Relaxed structures: K0.5Ag0.5SbO3/KNbO3 on AgNbO3(001)

Each layer is strained to the substrate's lattice, and an alloy is one ordered cell. In a superlattice, the layers' middles were held while the interfaces relaxed.

Bulk K0.5Ag0.5SbO3, strained in its (001) plane, started from a⁻a⁻c⁺ tilts (K0.5Ag0.5SbO3), relaxed in r2SCAN:
{"group": "Cmcm", "cell": {"a": 7.856, "b": 7.856, "c": 7.895}, "sites": [["Ag", "4c", 0, 0.4951, 0.25], ["K", "4c", 0, 0.006, 0.75], ["O", "8e", 0.2208, 0, 0], ["O", "8f", 0, 0.279, 0.5413], ["O", "8g", 0.209, 0.2621, 0.25], ["Sb", "8d", 0.25, 0.25, 0]]}

Bulk K0.5Ag0.5SbO3, strained in its (001) plane, started from a⁻a⁻c⁻ tilts (K0.5Ag0.5SbO3), relaxed in r2SCAN:
{"group": "P2/c", "cell": {"a": 5.555, "b": 5.555, "c": 7.893, "beta": 90.14}, "sites": [["Ag", "2f", 0.5, 0.0013, 0.75], ["K", "2e", 0, 0.4988, 0.25], ["O", "2e", 0, 0.0366, 0.25], ["O", "2f", 0.5, 0.4391, 0.25], ["O", "4g", 0.2236, 0.2766, 0.5189], ["O", "4g", 0.279, 0.2217, 0.9704], ["Sb", "2a", 0, 0, 0], ["Sb", "2b", 0.5, 0.5, 0]]}

A superlattice of the two layers (6 Ag, 18 K, 13 Nb, 72 O and 11 Sb atoms), relaxed in r2SCAN:
120
Lattice="5.555 0 0 0 5.555 0 0 0 47.8607" pbc="T T T"
O 4.187 4.154 0.072
K 2.805 5.537 1.924
O 0.108 0.228 1.968
O 2.634 2.679 1.984
Ag 0.025 2.754 1.963
O 4.357 3.983 3.643
O 3.993 1.207 3.95
O 1.569 4.342 3.924
Sb 0 5.551 3.944
Sb 2.785 2.779 3.952
O 1.214 1.564 4.224
K 2.74 0.035 5.918
Ag 5.533 2.803 5.921
O 3.064 2.936 5.922
O 5.405 5.264 5.92
O 1.228 1.55 7.569
Sb 0 0 7.895
O 4.004 1.227 7.895
Sb 2.777 2.777 7.895
O 1.551 4.328 7.895
O 4.327 4.005 8.221
O 0.16 0.295 9.868
O 2.483 2.617 9.868
Ag 0.027 2.751 9.868
K 2.811 5.522 9.868
O 4.327 4.005 11.516
Sb 0 0 11.842
O 4.004 1.227 11.842
Sb 2.777 2.777 11.842
O 1.551 4.328 11.842
O 1.228 1.55 12.168
K 2.744 0.033 13.816
Ag 5.528 2.804 13.816
O 3.072 2.938 13.816
O 5.395 5.26 13.816
O 1.226 1.552 15.469
O 4.001 1.223 15.791
Sb 2.778 2.777 15.792
O 1.555 4.331 15.791
Sb 0 5.554 15.792
O 4.332 4 16.118
O 0.151 0.285 17.768
O 2.493 2.625 17.768
Ag 0.026 2.752 17.77
K 2.816 5.516 17.773
O 4.348 3.984 19.478
Sb 0.001 0.005 19.743
Sb 2.773 2.777 19.745
O 3.981 1.209 19.76
O 1.568 4.352 19.756
O 1.196 1.582 20.044
Ag 5.513 2.799 21.739
O 2.939 2.873 21.721
O 5.467 5.395 21.718
K 2.743 0.024 21.776
O 1.42 1.384 23.663
O 4.211 1.412 23.727
Nb 2.709 2.789 23.719
O 1.423 4.183 23.743
Nb 5.475 5.551 23.721
O 4.178 4.175 23.829
O 0.027 0.022 25.73
K 2.761 0.015 25.736
O 2.759 2.744 25.726
K 5.54 2.789 25.73
Nb 5.549 0.064 27.741
O 4.155 1.357 27.744
Nb 2.769 2.839 27.742
O 1.376 4.133 27.74
O 4.178 4.134 27.726
O 1.403 1.355 27.762
K 2.776 0.011 29.759
O 2.781 2.777 29.754
K 5.553 2.789 29.758
O 5.551 5.546 29.756
Nb 0 0 31.768
O 1.387 1.39 31.768
O 4.165 1.387 31.769
Nb 2.777 2.777 31.768
O 1.39 4.168 31.768
O 4.168 4.165 31.769
O 0.001 0 33.78
K 2.777 0 33.78
K 0 2.777 33.78
O 2.777 2.778 33.78
Nb 0 0 35.791
O 1.387 1.39 35.792
O 4.165 1.387 35.791
Nb 2.777 2.777 35.791
O 1.39 4.168 35.792
O 4.168 4.165 35.791
K 2.778 0 37.803
O 5.554 0 37.803
K 0 2.778 37.803
O 2.778 2.777 37.803
Nb 5.498 0 39.806
O 1.422 1.374 39.81
O 4.203 1.402 39.815
Nb 2.719 2.777 39.825
O 1.422 4.182 39.815
O 4.202 4.156 39.819
O 0.007 0.008 41.838
K 2.78 0.001 41.825
K 0.001 2.777 41.826
O 2.773 2.771 41.817
O 4.134 1.378 43.834
Nb 2.837 2.78 43.847
O 1.357 4.151 43.827
O 4.132 4.179 43.808
Nb 0.058 5.553 43.829
O 1.359 1.401 43.852
K 0.009 2.777 45.842
O 2.799 2.814 45.845
O 5.524 5.52 45.844
K 2.789 5.551 45.831
O 1.403 1.378 47.732
Sb 0.007 0.001 47.838
O 4.167 1.387 47.822
O 1.396 4.174 47.846
Nb 2.769 2.761 47.856
